Relaxed surfaces of CsBaMnCrN4 (Pbcm)

Miller indices refer to the conventional cell with roughly a = 12.2 Å, b = 7.9 Å, c = 5.8 Å. A slab's termination, or an adsorbate's site, needn't be the most stable one. Unless it was free, the lattice is the bulk crystal's, which may come from another functional.

A (100) slab (4 Ba, 4 Cr, 4 Cs, 4 Mn and 16 N atoms, net moment 1.8 μB), relaxed in r2SCAN:
32
Lattice="5.8171 0 0 0 7.9369 0 0 0 26.459" pbc="T T F"
Cs 4.363 4.373 8.184
Cs 1.454 7.532 8.184
N 1.454 4.586 9.295
N 4.363 7.32 9.295
N 0 1.984 9.582
N 2.909 1.984 9.582
Mn 4.363 1.07 9.917
Mn 1.454 2.898 9.917
Cr 1.454 5.069 11.009
Cr 4.363 6.836 11.009
N 0 5.953 11.534
N 2.909 5.953 11.534
N 4.363 0.592 11.707
N 1.454 3.376 11.707
Ba 1.454 0.514 12.118
Ba 4.363 3.454 12.118
Ba 1.454 4.483 14.341
Ba 4.363 7.423 14.341
N 4.363 4.561 14.752
N 1.454 7.345 14.752
N 0 1.984 14.925
N 2.909 1.984 14.925
Cr 1.454 1.101 15.45
Cr 4.363 2.867 15.45
Mn 4.363 5.039 16.542
Mn 1.454 6.867 16.542
N 0 5.953 16.877
N 2.909 5.953 16.877
N 1.454 0.617 17.164
N 4.363 3.351 17.164
Cs 4.363 0.405 18.275
Cs 1.454 3.564 18.275

A (100) slab with Cs4 beyond the crystal's formula (4 Ba, 4 Cr, 8 Cs, 4 Mn and 16 N atoms, net moment 1.8 μB), relaxed in r2SCAN:
36
Lattice="5.8171 0 0 0 7.9369 0 0 0 30.6561" pbc="T T F"
Cs 4.363 0.225 8.249
Cs 1.454 3.744 8.249
Cs 4.363 4.455 10.539
Cs 1.454 7.45 10.539
N 1.454 4.566 11.348
N 4.363 7.339 11.348
N 0 1.984 11.62
N 2.909 1.984 11.62
Mn 4.363 1.088 11.992
Mn 1.454 2.881 11.992
Cr 1.454 5.049 13.084
Cr 4.363 6.856 13.084
N 0 5.953 13.58
N 2.909 5.953 13.58
N 4.363 0.608 13.795
N 1.454 3.36 13.795
Ba 1.454 0.509 14.234
Ba 4.363 3.459 14.234
Ba 1.454 4.477 16.422
Ba 4.363 7.428 16.422
N 4.363 4.577 16.861
N 1.454 7.329 16.861
N 0 1.984 17.077
N 2.909 1.984 17.077
Cr 1.454 1.081 17.572
Cr 4.363 2.888 17.572
Mn 4.363 5.056 18.664
Mn 1.454 6.849 18.664
N 0 5.953 19.036
N 2.909 5.953 19.036
N 1.454 0.597 19.308
N 4.363 3.371 19.308
Cs 4.363 0.487 20.117
Cs 1.454 3.481 20.117
Cs 4.363 4.193 22.407
Cs 1.454 7.712 22.407
